Relaxed structures from a DFT study of these cases:
- H2O adsorbed on a full inhibitor layer of 3-hexyne (bound by hexyne + H* → C6H11*; 3.0 per nm²) on hydroxylated monoclinic ZrO2(-111), with 4.5 bridging OH per nm²
- the reaction C6H11O* + H2O → C6H12O + OH* at a full inhibitor layer of 3-hexyne (bound by hexyne + H* → C6H11*; 3.0 per nm²) on hydroxylated monoclinic ZrO2(-111), with 4.5 bridging OH per nm²
- the reaction C6H11* + H2O → C6H12O + H* at a full inhibitor layer of 3-hexyne (bound by hexyne + H* → C6H11*; 3.0 per nm²) on hydroxylated monoclinic ZrO2(-111), with 4.5 bridging OH per nm²

They can include metastable forms and reference structures, such as a clean host or a free molecule. Learned potentials proposed many of the starting structures, and made any amorphous part.

A slab (C24H54O79Zr36), relaxed in r2SCAN+rVV10 with the first 45 atoms held:
193
Lattice="11.9703 0 0 -4.9808 11.1149 0 0 0 30" pbc="T T F"
H 0.136 2.003 6.001
H 6.455 5.707 6.001
H 0.808 9.414 6
H 7.439 2.711 6.131
H 1.79 6.416 6.131
H -3.862 10.115 6.135
O -0.314 2.757 6.399
O 6.005 6.461 6.4
O 0.357 10.167 6.4
O 7.946 3.331 6.665
O 2.297 7.037 6.664
O -3.355 10.739 6.665
O 10.665 0.424 7.316
O 5.014 4.129 7.315
O -0.636 7.834 7.316
O 4.149 0.677 7.63
O 8.146 0.699 7.563
Zr 9.684 2.355 7.648
O -1.501 4.382 7.631
O 2.496 4.404 7.561
Zr 4.033 6.059 7.648
O -3.155 8.109 7.562
O 4.819 8.087 7.63
Zr -1.617 9.764 7.648
Zr 3.741 2.632 8.046
Zr -1.91 6.337 8.046
Zr 4.411 10.042 8.046
Zr 6.226 0.108 8.101
Zr 0.575 3.813 8.1
Zr 6.894 7.518 8.101
O 1.751 2.014 8.175
O 8.07 5.719 8.178
O 2.42 9.424 8.178
Zr 0.501 0.4 8.405
Zr 6.821 4.106 8.405
Zr 1.17 7.811 8.405
O 5.89 2.14 8.743
O 0.24 5.845 8.743
O 6.559 9.55 8.743
O -0.659 2.231 9.026
O 5.661 5.936 9.027
O 0.01 9.641 9.027
O 8.57 3.07 9.241
O 2.919 6.775 9.241
O -2.731 10.48 9.241
O 3.795 3.017 9.985
O -1.851 6.713 9.985
O 4.465 10.431 9.986
O 6.681 0.18 10.315
O 1.029 3.892 10.306
O 7.345 7.594 10.311
O 0.246 0.318 10.541
O 6.566 4.021 10.539
O 0.914 7.727 10.54
Zr 5.561 2.031 10.848
Zr -0.091 5.734 10.853
Zr 6.206 9.45 10.866
O -1.404 4.171 11.048
O 4.912 7.869 11.045
O 4.254 0.47 11.052
Zr 6.053 6.035 11.145
Zr -0.265 2.326 11.154
Zr 0.396 9.741 11.164
Zr 8.621 3.539 11.264
Zr 2.963 7.251 11.273
Zr -2.678 10.972 11.259
O 9.753 1.728 11.44
O 4.098 5.446 11.428
O -1.563 9.147 11.408
Zr 8.437 0.148 11.594
Zr 2.772 3.874 11.58
Zr -2.87 7.566 11.566
O 1.803 1.877 11.886
O 8.131 5.556 11.877
O 2.449 9.272 11.901
O 7.301 1.985 12.081
O 1.647 5.696 12.087
O -3.989 9.4 12.068
O 4.556 2.959 12.428
O -1.083 6.661 12.441
O 5.174 10.285 12.451
O -0.187 2.857 13.155
O 6.18 6.531 13.16
O 0.421 10.152 13.204
O -2.31 11.068 13.441
O 8.923 3.657 13.475
O 3.284 7.353 13.477
O 8.094 0.045 13.708
O 2.459 3.76 13.696
O -3.195 7.467 13.668
O 0.206 0.206 14.027
Zr 1.516 1.755 14.046
Zr 7.851 5.47 14.03
Zr 2.187 9.18 14.054
Zr -3.579 9.492 14.242
Zr 7.697 2.035 14.355
Zr 4.558 3.304 14.373
O 6.584 3.879 14.385
Zr 2.075 5.742 14.384
Zr -1.082 7.012 14.397
O 0.937 7.592 14.436
Zr 5.224 10.741 14.454
O 5.701 1.465 14.568
O 0.085 5.179 14.616
Zr -1.267 3.6 14.676
Zr 5.061 7.323 14.67
O 6.474 8.918 14.68
O 9.769 1.651 14.822
O 4.205 5.353 14.794
Zr -0.619 10.985 14.763
O -1.56 8.993 14.911
O 3.296 1.784 15.134
O -2.34 5.481 15.113
O 3.972 9.144 15.135
O 0.327 2.55 15.734
O 1.144 10.109 15.748
O 6.812 6.283 15.795
O -3.357 10.573 16.128
H 1.66 10.783 16.216
O 7.619 1.89 16.443
H 0.81 3.037 16.431
O 2.132 5.602 16.408
H 7.027 10.846 16.533
H 11.08 0.951 16.59
O 6.064 11.093 16.59
H 8.663 4.192 16.669
H 6.11 4.074 16.756
C 5.956 6.189 16.824
H 0.693 7.661 16.875
H 5.829 8.284 16.919
H 3.551 0.824 17.104
H -0.696 6.567 17.144
H -3.523 8.291 17.064
C -2.557 10.183 17.134
H 4.501 4.711 17.159
C 5.361 7.351 17.237
H 2.568 3.259 17.307
C 5.574 4.826 17.342
C 8.525 2.234 17.354
C 9.09 3.469 17.361
C -1.497 10.934 17.524
C 1.711 5.147 17.578
C 0.124 7.117 17.627
H 3.376 7.941 17.636
C -2.995 8.909 17.8
H 8.739 0.198 17.886
H -0.979 4.303 17.914
C 1.965 3.876 17.978
H -2.14 8.33 18.139
C 4.208 7.476 18.18
H 9.073 6.001 18.271
H -0.321 7.853 18.292
C 8.784 1.17 18.385
C 10.027 4.054 18.38
C 1.001 6.168 18.427
H 0.432 10.591 18.384
H 1.509 1.204 18.519
H -0.051 2.017 18.524
H 3.858 6.486 18.476
H 7.187 9.788 18.687
C -0.617 10.646 18.702
H 9.786 1.261 18.809
C 5.855 4.596 18.826
H 6.922 4.486 19.002
C 9.471 5.324 19.031
H 1.757 6.759 18.956
C -3.921 9.19 18.987
H 6.732 1.226 19.071
C 0.877 1.892 19.083
H 4.844 9.327 19.114
H -0.852 9.667 19.125
H 10.262 3.32 19.155
H 5.368 3.676 19.154
H 0.417 5.668 19.2
C 1.574 3.239 19.278
H 4.407 1.589 19.396
H 5.483 5.412 19.446
C 4.512 8.33 19.41
H 7.68 8.253 19.408
C 7.735 1.237 19.496
H -1.728 5.859 19.59
H 8.664 5.092 19.727
C 4.219 0.59 19.796
H -3.39 9.736 19.769
H 2.467 3.081 19.898
H 0.929 3.903 19.857
H 0.636 1.422 20.04
H 5.299 7.885 20.023
H 3.62 8.443 20.031
H 7.84 2.157 20.076
H 7.828 0.389 20.178
H 3.208 0.589 20.207
H 4.924 0.419 20.613

A slab (C24H54O79Zr36), relaxed in r2SCAN+rVV10 with the first 45 atoms held:
193
Lattice="11.9703 0 0 -4.9808 11.1149 0 0 0 30" pbc="T T F"
H 0.136 2.003 6.001
H 6.455 5.707 6.001
H 0.808 9.414 6
H 7.439 2.711 6.131
H 1.79 6.416 6.131
H -3.862 10.115 6.135
O -0.314 2.757 6.399
O 6.005 6.461 6.4
O 0.357 10.167 6.4
O 7.946 3.331 6.665
O 2.297 7.037 6.664
O -3.355 10.739 6.665
O 10.665 0.424 7.316
O 5.014 4.129 7.315
O -0.636 7.834 7.316
O 4.149 0.677 7.63
O 8.146 0.699 7.563
Zr 9.684 2.355 7.648
O -1.501 4.382 7.631
O 2.496 4.404 7.561
Zr 4.033 6.059 7.648
O -3.155 8.109 7.562
O 4.819 8.087 7.63
Zr -1.617 9.764 7.648
Zr 3.741 2.632 8.046
Zr -1.91 6.337 8.046
Zr 4.411 10.042 8.046
Zr 6.226 0.108 8.101
Zr 0.575 3.813 8.1
Zr 6.894 7.518 8.101
O 1.751 2.014 8.175
O 8.07 5.719 8.178
O 2.42 9.424 8.178
Zr 0.501 0.4 8.405
Zr 6.821 4.106 8.405
Zr 1.17 7.811 8.405
O 5.89 2.14 8.743
O 0.24 5.845 8.743
O 6.559 9.55 8.743
O -0.659 2.231 9.026
O 5.661 5.936 9.027
O 0.01 9.641 9.027
O 8.57 3.07 9.241
O 2.919 6.775 9.241
O -2.731 10.48 9.241
O 3.795 3.014 9.987
O -1.851 6.71 9.984
O 4.464 10.428 9.986
O 6.68 0.181 10.317
O 1.029 3.891 10.307
O 7.344 7.593 10.311
O 0.246 0.319 10.542
O 6.566 4.019 10.539
O 0.914 7.726 10.54
Zr 5.561 2.031 10.849
Zr -0.09 5.733 10.851
Zr 6.206 9.45 10.864
O 4.255 0.471 11.056
O -1.404 4.171 11.052
Zr 6.054 6.034 11.144
O 4.914 7.868 11.051
Zr -0.267 2.327 11.158
Zr 0.397 9.74 11.164
Zr 8.621 3.538 11.264
Zr 2.963 7.249 11.273
Zr -2.677 10.972 11.259
O 9.751 1.729 11.436
O 4.098 5.445 11.424
O -1.563 9.148 11.404
Zr 8.436 0.147 11.595
Zr 2.773 3.875 11.581
Zr -2.87 7.567 11.563
O 1.803 1.878 11.887
O 8.131 5.554 11.877
O 2.452 9.268 11.9
O 7.3 1.986 12.088
O 1.646 5.696 12.088
O -3.99 9.401 12.065
O 4.563 2.965 12.432
O -1.08 6.665 12.436
O 5.176 10.289 12.449
O -0.193 2.848 13.163
O 6.174 6.515 13.162
O 0.423 10.141 13.203
O -2.312 11.066 13.442
O 8.92 3.658 13.481
O 3.281 7.343 13.479
O 8.088 0.039 13.707
O 2.46 3.762 13.695
O -3.2 7.465 13.661
O 0.21 0.201 14.034
Zr 1.511 1.756 14.04
Zr 7.85 5.469 14.031
Zr 2.186 9.172 14.053
Zr -3.579 9.488 14.239
Zr 7.7 2.03 14.358
Zr 4.56 3.303 14.378
O 6.589 3.875 14.419
Zr 2.071 5.735 14.395
Zr -1.08 7.01 14.389
O 0.939 7.584 14.458
Zr 5.222 10.734 14.451
O 5.703 1.464 14.578
O 0.08 5.171 14.61
Zr -1.277 3.599 14.691
Zr 5.059 7.319 14.67
O 6.47 8.913 14.666
O 9.767 1.642 14.801
O 4.204 5.349 14.815
Zr -0.617 10.983 14.761
O -1.558 8.988 14.896
O 3.29 1.786 15.126
O -2.34 5.493 15.11
O 3.971 9.14 15.132
O 0.321 2.535 15.747
O 1.154 10.107 15.742
O 6.82 6.301 15.795
O -3.361 10.518 16.151
H 1.668 10.783 16.208
O 2.113 5.567 16.414
H 11.172 0.974 16.51
O 7.638 1.837 16.466
H 0.805 3.008 16.452
H 7.023 10.808 16.549
O 11.06 0.006 16.577
H 8.67 4.144 16.56
H 6.218 4.113 16.846
C 5.976 6.218 16.833
H 5.826 8.31 16.886
H 3.56 0.814 17.012
H 0.792 7.685 16.994
H -3.332 8.197 17.106
C -2.506 10.155 17.115
C 9.141 3.447 17.248
H 4.574 4.683 17.187
H -0.623 6.63 17.225
C 5.368 7.38 17.225
H 2.603 3.217 17.306
C 8.539 2.228 17.355
C 5.636 4.86 17.391
C -1.433 10.922 17.433
H -0.982 4.471 17.591
C 1.747 5.106 17.599
H 3.389 7.992 17.623
C 0.216 7.127 17.731
C -2.886 8.891 17.829
C 2.023 3.837 17.993
H 8.224 0.344 18.246
C -1.819 4.06 18.174
C 4.215 7.512 18.166
H -2.01 8.402 18.245
H 0.373 10.031 18.181
H 5.631 1.382 18.331
H 9.857 0.928 18.44
H 9.05 5.914 18.401
H 3.853 6.524 18.448
H -0.205 7.842 18.434
C 8.81 1.24 18.467
C 1.065 6.118 18.484
C -0.457 10.649 18.543
H 7.202 9.708 18.573
H 1.8 1.15 18.696
H 0.179 1.828 18.656
H -1.366 3.296 18.809
C 5.887 4.712 18.89
C -3.89 9.179 18.949
C 9.578 5.191 19.03
H 1.835 6.663 19.043
C 5.087 0.833 19.107
H 6.941 4.847 19.123
H 4.858 9.351 19.117
C 1.116 1.821 19.218
H 5.596 3.711 19.213
H 0.467 5.603 19.235
C 1.704 3.228 19.326
H -0.938 10.079 19.345
H 7.74 8.247 19.402
C 4.524 8.352 19.404
H 4.287 1.479 19.477
H 5.313 5.43 19.475
H -1.613 5.727 19.576
H -3.436 9.797 19.726
H 8.868 4.8 19.761
H 5.778 0.642 19.928
C 8.47 1.758 19.867
H 7.48 2.211 19.892
H 2.616 3.174 19.938
H 1.018 3.866 19.887
H 5.312 7.897 20.008
H 3.635 8.462 20.03
H 0.915 1.397 20.205
H 9.186 2.506 20.205
H 8.488 0.936 20.587

A slab (C18H42O78Zr36), relaxed in r2SCAN+rVV10 with the first 45 atoms held:
174
Lattice="11.9703 0 0 -4.9808 11.1149 0 0 0 30" pbc="T T F"
H 0.136 2.003 6.001
H 6.455 5.707 6.001
H 0.808 9.414 6
H 7.439 2.711 6.131
H 1.79 6.416 6.131
H -3.862 10.115 6.135
O -0.314 2.757 6.399
O 6.005 6.461 6.4
O 0.357 10.167 6.4
O 7.946 3.331 6.665
O 2.297 7.037 6.664
O -3.355 10.739 6.665
O 10.665 0.424 7.316
O 5.014 4.129 7.315
O -0.636 7.834 7.316
O 4.149 0.677 7.63
O 8.146 0.699 7.563
Zr 9.684 2.355 7.648
O -1.501 4.382 7.631
O 2.496 4.404 7.561
Zr 4.033 6.059 7.648
O -3.155 8.109 7.562
O 4.819 8.087 7.63
Zr -1.617 9.764 7.648
Zr 3.741 2.632 8.046
Zr -1.91 6.337 8.046
Zr 4.411 10.042 8.046
Zr 6.226 0.108 8.101
Zr 0.575 3.813 8.1
Zr 6.894 7.518 8.101
O 1.751 2.014 8.175
O 8.07 5.719 8.178
O 2.42 9.424 8.178
Zr 0.501 0.4 8.405
Zr 6.821 4.106 8.405
Zr 1.17 7.811 8.405
O 5.89 2.14 8.743
O 0.24 5.845 8.743
O 6.559 9.55 8.743
O -0.659 2.231 9.026
O 5.661 5.936 9.027
O 0.01 9.641 9.027
O 8.57 3.07 9.241
O 2.919 6.775 9.241
O -2.731 10.48 9.241
O 3.794 3.016 9.99
O -1.851 6.727 9.987
O 4.461 10.423 9.98
O 6.676 0.182 10.302
O 1.03 3.885 10.316
O 7.345 7.583 10.305
O 0.247 0.324 10.54
O 6.568 4.023 10.543
O 0.916 7.724 10.537
Zr 5.55 2.03 10.849
Zr 6.231 9.436 10.847
Zr -0.099 5.739 10.858
O -1.401 4.17 11.048
O 4.246 0.467 11.051
O 4.921 7.872 11.068
Zr 0.404 9.731 11.133
Zr -0.266 2.331 11.164
Zr 6.058 6.033 11.159
Zr 8.624 3.546 11.263
Zr 2.971 7.244 11.266
Zr -2.689 10.952 11.273
O 9.744 1.737 11.418
O 4.096 5.436 11.426
O -1.544 9.145 11.428
Zr 8.424 0.162 11.566
Zr 2.773 3.866 11.591
Zr -2.872 7.581 11.587
O 1.805 1.859 11.909
O 8.141 5.567 11.883
O 2.469 9.264 11.888
O -3.999 9.397 12.043
O 7.299 1.989 12.073
O 1.653 5.695 12.078
O 4.552 2.937 12.448
O -1.102 6.639 12.449
O 5.204 10.357 12.414
O 0.477 10.236 13.144
O -0.191 2.817 13.178
O 6.151 6.468 13.177
O 8.948 3.645 13.478
O 3.319 7.345 13.489
O -2.359 11.025 13.482
O 8.091 0.04 13.678
O 2.468 3.766 13.714
O -3.164 7.486 13.705
Zr 7.872 5.459 14.025
Zr 2.209 9.177 14.043
Zr 1.522 1.761 14.066
O 0.909 7.625 14.241
O 0.234 0.192 14.304
Zr 7.731 2.044 14.328
Zr 4.574 3.295 14.398
O 6.588 3.884 14.358
Zr 2.085 5.77 14.364
Zr -1.074 7.02 14.407
Zr -3.589 9.47 14.419
Zr 5.231 10.707 14.36
O 6.388 8.882 14.512
O 5.752 1.484 14.633
Zr -1.246 3.588 14.746
O 0.111 5.2 14.664
Zr 5.065 7.304 14.709
Zr -0.574 10.984 14.65
O 9.81 1.596 14.782
O 4.18 5.304 14.9
O -1.477 9.041 14.978
O -2.324 5.456 15.112
O 3.314 1.726 15.151
O 3.964 9.171 15.157
O 0.437 2.638 15.733
O 6.869 6.337 15.742
O 1.102 10.078 15.74
H 1.637 10.723 16.22
O 2.088 6.244 16.345
O 7.797 2.135 16.416
H 0.932 3.183 16.37
O -3.675 9.791 16.402
H 6.379 4.17 16.83
C 6.127 6.268 16.855
H 0.181 7.821 16.935
H 6.01 8.35 16.879
H -2.938 9.469 16.928
H 9.072 0.115 17.049
H 2.872 3.917 16.962
H 9.011 4.303 17.021
C 8.897 2.222 17.147
H -0.865 6.398 17.253
C 5.557 7.437 17.272
C 9.535 3.411 17.357
H 4.824 4.721 17.475
C 5.901 4.916 17.469
C 1.801 5.619 17.48
C 9.337 0.916 17.75
C 2.239 4.361 17.731
C -0.195 7.142 17.704
H 10.42 0.888 17.89
H -0.517 4.207 17.905
H 3.753 8.225 18.036
H 1.267 1.751 18.129
H 3.02 1.767 18.191
C -1.331 3.625 18.353
C 0.971 6.454 18.419
C 4.584 7.604 18.393
H -0.791 7.732 18.404
H -0.882 2.67 18.633
C 2.12 2.059 18.738
H 4.147 6.641 18.669
H 1.622 7.227 18.846
H 7.529 0.732 18.935
C 6.449 4.794 18.892
H 7.489 5.115 18.941
C 2.118 3.566 18.998
C 8.61 0.665 19.075
H 6.407 3.752 19.215
H 0.614 5.85 19.254
H 5.668 9.237 19.327
H -2.163 5.36 19.364
H 3.863 10.79 19.468
H 1.218 3.846 19.552
C -1.806 4.357 19.61
H 5.874 5.393 19.598
C 5.228 8.277 19.608
H 2.093 1.496 19.673
H 2.96 3.8 19.667
H 8.899 1.406 19.822
H 6.03 7.661 20.018
H 9.341 3.822 20.088
H -1 4.462 20.341
H 4.494 8.455 20.397

A molecule (C6H12O), relaxed in r2SCAN+rVV10:
19
C6H12O
O -1.122 0.151 -1.333
H 0.18 0.344 1.734
C 2.171 1.67 -0.081
C 0.694 1.905 0.249
C -0.005 0.666 0.716
C -0.806 -0.107 -0.026
C -1.468 -1.359 0.444
C -0.992 -2.598 -0.315
H 2.7 1.28 0.79
H 2.663 2.594 -0.391
H 2.277 0.937 -0.882
H 0.193 2.339 -0.626
H 0.619 2.676 1.023
H -1.279 -1.469 1.513
H -2.55 -1.248 0.314
H 0.081 -2.745 -0.179
H -1.186 -2.497 -1.382
H -1.507 -3.491 0.042
H -0.664 0.952 -1.609

A slab (C18H42O78Zr36), relaxed in r2SCAN+rVV10 with the first 45 atoms held:
174
Lattice="11.9703 0 0 -4.9808 11.1149 0 0 0 30" pbc="T T F"
H 0.136 2.003 6.001
H 6.455 5.707 6.001
H 0.808 9.414 6
H 7.439 2.71 6.131
H 1.79 6.416 6.131
H -3.862 10.115 6.135
O -0.314 2.757 6.399
O 6.005 6.461 6.4
O 0.357 10.167 6.4
O 7.946 3.331 6.665
O 2.297 7.037 6.664
O -3.355 10.739 6.665
O 10.665 0.424 7.316
O 5.014 4.129 7.315
O -0.636 7.834 7.316
O 4.15 0.677 7.63
O 8.146 0.699 7.563
Zr 9.684 2.355 7.648
O -1.501 4.382 7.631
O 2.496 4.404 7.561
Zr 4.033 6.059 7.648
O -3.154 8.109 7.562
O 4.819 8.087 7.63
Zr -1.617 9.764 7.648
Zr 3.741 2.632 8.046
Zr -1.91 6.337 8.046
Zr 4.411 10.042 8.046
Zr 6.226 0.108 8.101
Zr 0.575 3.813 8.1
Zr 6.894 7.518 8.101
O 1.75 2.014 8.175
O 8.07 5.719 8.178
O 2.42 9.424 8.178
Zr 0.501 0.4 8.405
Zr 6.821 4.106 8.405
Zr 1.17 7.811 8.405
O 5.89 2.14 8.743
O 0.24 5.845 8.743
O 6.559 9.55 8.743
O -0.659 2.231 9.026
O 5.661 5.936 9.027
O 0.01 9.641 9.027
O 8.57 3.07 9.241
O 2.919 6.775 9.241
O -2.731 10.48 9.241
O 3.799 3.03 9.981
O -1.858 6.714 9.985
O 4.468 10.416 9.99
O 6.682 0.179 10.312
O 1.025 3.893 10.303
O 7.353 7.601 10.32
O 0.244 0.313 10.544
O 6.565 4.022 10.541
O 0.914 7.73 10.542
Zr 5.556 2.031 10.846
Zr -0.094 5.736 10.845
Zr 6.23 9.439 10.852
O 4.248 0.47 11.021
O -1.403 4.162 11.05
O 4.919 7.875 11.046
Zr -0.271 2.332 11.154
Zr 6.054 6.036 11.158
Zr 0.39 9.742 11.176
Zr 8.621 3.535 11.269
Zr 2.965 7.256 11.273
Zr -2.678 10.97 11.254
O 9.746 1.719 11.424
O 4.105 5.448 11.439
O -1.565 9.142 11.406
Zr 8.419 0.151 11.579
Zr 2.773 3.879 11.571
Zr -2.869 7.568 11.59
O 1.797 1.886 11.871
O 8.125 5.55 11.885
O 2.457 9.271 11.905
O 7.295 1.982 12.077
O 1.653 5.7 12.064
O -3.995 9.408 12.113
O 4.545 2.935 12.43
O -1.11 6.617 12.43
O 5.211 10.312 12.446
O -0.198 2.8 13.175
O 6.163 6.539 13.179
O 0.433 10.211 13.191
O -2.313 11.085 13.391
O 8.944 3.619 13.482
O 3.318 7.355 13.487
O 8.089 0.042 13.689
O 2.471 3.786 13.687
O -3.198 7.445 13.693
Zr 1.539 1.781 14.027
Zr 7.873 5.452 14.029
Zr 2.165 9.188 14.053
O 0.261 0.196 14.281
Zr 7.696 2.028 14.34
O 6.574 3.884 14.321
O 0.917 7.591 14.256
Zr -3.52 9.505 14.318
Zr 4.572 3.308 14.375
Zr 2.087 5.774 14.364
Zr -1.074 6.961 14.384
Zr 5.251 10.709 14.382
O 0.117 5.149 14.647
O 5.716 1.476 14.657
Zr -1.25 3.551 14.744
Zr 5.071 7.306 14.713
O 9.808 1.575 14.82
O -1.472 8.934 14.778
O 6.502 8.936 14.756
Zr -0.692 10.983 14.774
O 4.188 5.336 14.891
O 3.3 1.811 15.14
O -2.334 5.415 15.12
O 3.985 9.165 15.135
O 0.445 2.593 15.737
O 6.85 6.306 15.762
O 1.053 10.053 15.766
O -2.64 10.572 16.024
H 0.938 3.17 16.349
H 1.578 10.675 16.285
H 1.898 0.214 16.427
O 7.783 2.203 16.412
O 2.063 6.172 16.358
H 6.367 4.115 16.815
C 6.091 6.211 16.862
H 0.124 7.731 16.913
H 5.902 8.291 16.91
H 2.86 3.861 16.994
H 9.105 4.293 17.043
H 9.082 0.137 17.052
C 8.842 2.232 17.208
H -0.904 6.296 17.233
C 5.487 7.358 17.292
C 9.545 3.376 17.434
H 4.806 4.646 17.469
C 5.881 4.851 17.46
C 1.767 5.555 17.494
C -0.252 7.053 17.684
C 9.141 0.9 17.84
C 2.218 4.304 17.757
H -0.504 4.106 18.024
H 3.616 8.038 17.992
H 1.179 1.74 18.176
H 2.941 1.689 18.208
H 10.149 0.868 18.254
C 0.919 6.389 18.416
C 4.479 7.487 18.387
H -0.862 7.645 18.368
H 7.094 0.648 18.517
C -1.339 3.544 18.455
H -0.921 2.574 18.732
H 4.099 6.505 18.679
C 2.058 2.008 18.769
H 1.555 7.176 18.84
C 8.107 0.563 18.918
C 6.437 4.726 18.879
H 7.487 5.015 18.916
C 2.102 3.515 19.027
H 6.368 3.688 19.213
H 0.562 5.791 19.255
H 5.392 9.227 19.311
H 3.264 10.661 19.288
H -2.163 5.28 19.473
H 1.222 3.819 19.599
H 5.886 5.349 19.584
C 5.035 8.235 19.6
H 2.027 1.442 19.701
H 2.965 3.724 19.677
C -1.817 4.271 19.714
H 8.189 1.249 19.763
H 5.88 7.7 20.039
H 9.321 3.738 20.18
H 4.272 8.363 20.371
H -1.016 4.362 20.453

A slab (C24H54O79Zr36), relaxed in r2SCAN+rVV10 with the first 45 atoms held:
193
Lattice="11.9703 0 0 -4.9808 11.1149 0 0 0 30" pbc="T T F"
H 0.136 2.003 6.001
H 6.455 5.707 6.001
H 0.808 9.414 6
H 7.439 2.711 6.131
H 1.79 6.416 6.131
H -3.862 10.115 6.135
O -0.314 2.757 6.399
O 6.005 6.461 6.4
O 0.357 10.167 6.4
O 7.946 3.331 6.665
O 2.297 7.037 6.664
O -3.355 10.739 6.665
O 10.665 0.424 7.316
O 5.014 4.129 7.315
O -0.636 7.834 7.316
O 4.149 0.677 7.63
O 8.146 0.699 7.563
Zr 9.684 2.355 7.648
O -1.501 4.382 7.631
O 2.496 4.404 7.561
Zr 4.033 6.059 7.648
O -3.155 8.109 7.562
O 4.819 8.087 7.63
Zr -1.617 9.764 7.648
Zr 3.741 2.632 8.046
Zr -1.91 6.337 8.046
Zr 4.411 10.042 8.046
Zr 6.226 0.108 8.101
Zr 0.575 3.813 8.1
Zr 6.894 7.518 8.101
O 1.751 2.014 8.175
O 8.07 5.719 8.178
O 2.42 9.424 8.178
Zr 0.501 0.4 8.405
Zr 6.821 4.106 8.405
Zr 1.17 7.811 8.405
O 5.89 2.14 8.743
O 0.24 5.845 8.743
O 6.559 9.55 8.743
O -0.659 2.231 9.026
O 5.661 5.936 9.027
O 0.01 9.641 9.027
O 8.57 3.07 9.241
O 2.919 6.775 9.241
O -2.731 10.48 9.241
O 3.795 3.017 9.985
O -1.85 6.713 9.985
O 4.465 10.43 9.985
O 6.68 0.18 10.315
O 1.029 3.892 10.306
O 7.345 7.594 10.312
O 0.246 0.318 10.542
O 6.566 4.021 10.539
O 0.914 7.727 10.541
Zr 5.561 2.031 10.848
Zr -0.091 5.734 10.852
Zr 6.207 9.45 10.865
O -1.404 4.171 11.047
O 4.912 7.869 11.044
O 4.254 0.47 11.051
Zr 6.054 6.035 11.144
Zr -0.265 2.326 11.155
Zr 0.396 9.741 11.164
Zr 8.621 3.539 11.264
Zr 2.963 7.251 11.272
Zr -2.678 10.972 11.26
O 9.753 1.729 11.439
O 4.098 5.446 11.428
O -1.562 9.147 11.408
Zr 8.437 0.148 11.594
Zr 2.772 3.874 11.58
Zr -2.87 7.566 11.566
O 1.803 1.877 11.886
O 8.131 5.556 11.877
O 2.45 9.272 11.9
O 7.301 1.985 12.082
O 1.647 5.696 12.088
O -3.989 9.4 12.068
O 4.556 2.959 12.429
O -1.083 6.66 12.441
O 5.175 10.285 12.451
O -0.187 2.856 13.156
O 6.18 6.531 13.159
O 0.422 10.153 13.203
O -2.309 11.067 13.441
O 8.923 3.658 13.475
O 3.285 7.353 13.476
O 8.094 0.044 13.708
O 2.459 3.76 13.696
O -3.195 7.467 13.668
O 0.207 0.206 14.029
Zr 1.516 1.755 14.045
Zr 7.851 5.47 14.029
Zr 2.188 9.179 14.053
Zr -3.578 9.492 14.243
Zr 7.697 2.035 14.353
Zr 4.558 3.304 14.373
O 6.583 3.88 14.384
Zr 2.075 5.742 14.383
Zr -1.082 7.011 14.397
O 0.937 7.591 14.434
Zr 5.224 10.74 14.453
O 5.702 1.466 14.57
O 0.085 5.179 14.618
Zr -1.268 3.6 14.678
Zr 5.061 7.323 14.669
O 6.474 8.918 14.678
O 9.769 1.651 14.818
O 4.205 5.353 14.794
Zr -0.618 10.984 14.762
O -1.559 8.993 14.909
O 3.295 1.784 15.134
O -2.341 5.481 15.113
O 3.972 9.144 15.134
O 0.327 2.549 15.735
O 1.145 10.107 15.747
O 6.812 6.286 15.793
O -3.357 10.564 16.133
H 1.661 10.781 16.214
O 7.623 1.894 16.443
H 0.81 3.037 16.43
O 2.133 5.603 16.407
H 7.025 10.843 16.535
H 11.085 0.954 16.581
O 6.063 11.095 16.589
H 8.677 4.193 16.67
H 6.118 4.078 16.758
C 5.958 6.192 16.823
H 0.675 7.644 16.857
H 5.829 8.287 16.917
H 3.551 0.822 17.092
H -3.502 8.279 17.077
C -2.552 10.18 17.137
H 4.507 4.708 17.163
H -0.717 6.562 17.163
C 5.363 7.354 17.237
H 2.568 3.261 17.31
C 5.58 4.829 17.344
C 8.532 2.233 17.352
C 9.104 3.465 17.356
C -1.492 10.934 17.518
C 1.71 5.148 17.577
C 0.114 7.113 17.625
H 3.382 7.954 17.641
C -2.987 8.909 17.813
H 8.713 0.195 17.892
H -0.974 4.323 17.892
C 1.963 3.878 17.979
C 4.21 7.478 18.181
H -2.133 8.341 18.168
H 9.051 5.971 18.349
H -0.314 7.862 18.286
C 8.787 1.169 18.384
C 10.049 4.041 18.372
C 1.001 6.172 18.423
H 0.444 10.619 18.371
H 1.543 1.201 18.531
H -0.027 1.99 18.504
H 3.853 6.487 18.466
H 7.179 9.788 18.669
C -0.603 10.658 18.693
H 9.798 1.243 18.789
C 5.866 4.607 18.828
H 1.76 6.771 18.94
H 6.936 4.541 19.006
C -3.929 9.198 18.985
H 6.75 1.27 19.109
C 0.893 1.884 19.08
H 10.317 3.29 19.12
C 9.486 5.28 19.075
H 4.851 9.317 19.135
H -0.822 9.677 19.117
H 5.415 3.668 19.153
H 0.428 5.676 19.206
C 1.567 3.242 19.278
H 4.391 1.602 19.387
H 5.459 5.407 19.448
C 4.518 8.317 19.42
H 7.672 8.264 19.413
C 7.761 1.265 19.515
H -1.708 5.816 19.627
C 4.223 0.6 19.789
H 0.904 3.899 19.845
H 8.706 5.009 19.788
H -3.41 9.756 19.767
H 2.454 3.1 19.91
H 0.643 1.416 20.037
H 5.306 7.863 20.025
H 3.628 8.424 20.044
H 7.895 2.188 20.084
H 7.851 0.421 20.202
H 3.216 0.583 20.207
H 4.937 0.441 20.6
